Relaxed point defects in Mo3Al4Ge2 (C2)

Each is one defect in a periodic cell, named by the atoms that it adds and removes. Nearby atoms may have rearranged, and its site needn't be the most stable one. Unless it was free, the lattice is the bulk crystal's, which may come from another functional.

One Mo vacancy (Al32Ge16Mo23), relaxed in r2SCAN:
71
Lattice="-0.0022 8.362 -6.6927 -9.6572 0 6.6763 19.3143 16.724 -13.3526" pbc="T T T"
Mo 17.997 22.858 -17.751
Al 15.764 20.102 -15.576
Ge 13.352 21.452 -15.598
Al 13.325 24.268 -15.595
Mo 14.483 16.766 -13.371
Al 12.064 18.158 -13.354
Al 14.487 19.547 -13.356
Mo 12.057 20.95 -13.406
Mo 9.659 16.722 -13.315
Al 16.929 18.141 -13.349
Al 9.633 22.342 -13.348
Ge 8.376 17.286 -11.168
Ge 13.207 17.29 -11.157
Al 8.396 20.111 -11.176
Mo 8.365 14.494 -11.095
Mo 13.239 14.522 -11.093
Al 10.827 15.929 -11.096
Al 15.656 15.938 -11.144
Mo 10.757 18.675 -11.082
Al 10.926 11.591 -9.063
Mo 6.132 14.488 -8.96
Mo 8.543 18.69 -8.993
Al 6.079 11.724 -8.909
Ge 3.689 13.108 -8.895
Ge 8.542 13.093 -8.877
Mo 10.965 14.43 -8.923
Al 3.657 15.912 -8.904
Al 8.524 15.918 -8.906
Ge 6.127 17.282 -8.885
Mo 3.737 18.657 -8.94
Ge 10.95 17.304 -8.84
Mo 4.807 8.392 -6.695
Al 7.249 9.777 -6.674
Al 0.02 11.108 -6.707
Al 4.808 11.171 -6.663
Al 9.673 11.18 -6.713
Mo 2.413 12.573 -6.709
Mo 7.237 12.565 -6.697
Al 4.819 13.98 -6.695
Al 2.394 15.364 -6.678
Al 7.241 15.35 -6.684
Mo 9.641 16.701 -6.698
Al 2.353 9.836 -6.587
Al 6.013 7.545 -4.474
Al 1.116 7.594 -4.483
Ge 3.7 8.912 -4.454
Ge -1.246 8.965 -4.495
Al 3.509 11.705 -4.46
Ge 5.956 13.102 -4.493
Ge 1.204 13.224 -4.522
Mo 3.544 6.139 -4.417
Mo 5.983 10.335 -4.395
Al -1.31 11.726 -4.425
Mo -3.529 6.146 -2.297
Mo 1.281 6.188 -2.297
Mo -5.957 10.308 -2.272
Mo -1.176 10.335 -2.25
Al 1.254 3.393 -2.224
Ge -1.149 4.742 -2.2
Al -1.139 7.604 -2.231
Ge -3.552 8.933 -2.206
Ge 1.215 8.989 -2.144
Mo -2.378 4.167 0.023
Al -4.829 5.615 -0.025
Al 0.005 5.592 -0.016
Al -7.251 7.033 0.003
Al -2.402 6.98 -0.019
Al -6.116 3.372 2.207
Ge -8.509 4.762 2.178
Ge -3.704 4.753 2.188
Mo -3.732 1.948 2.26
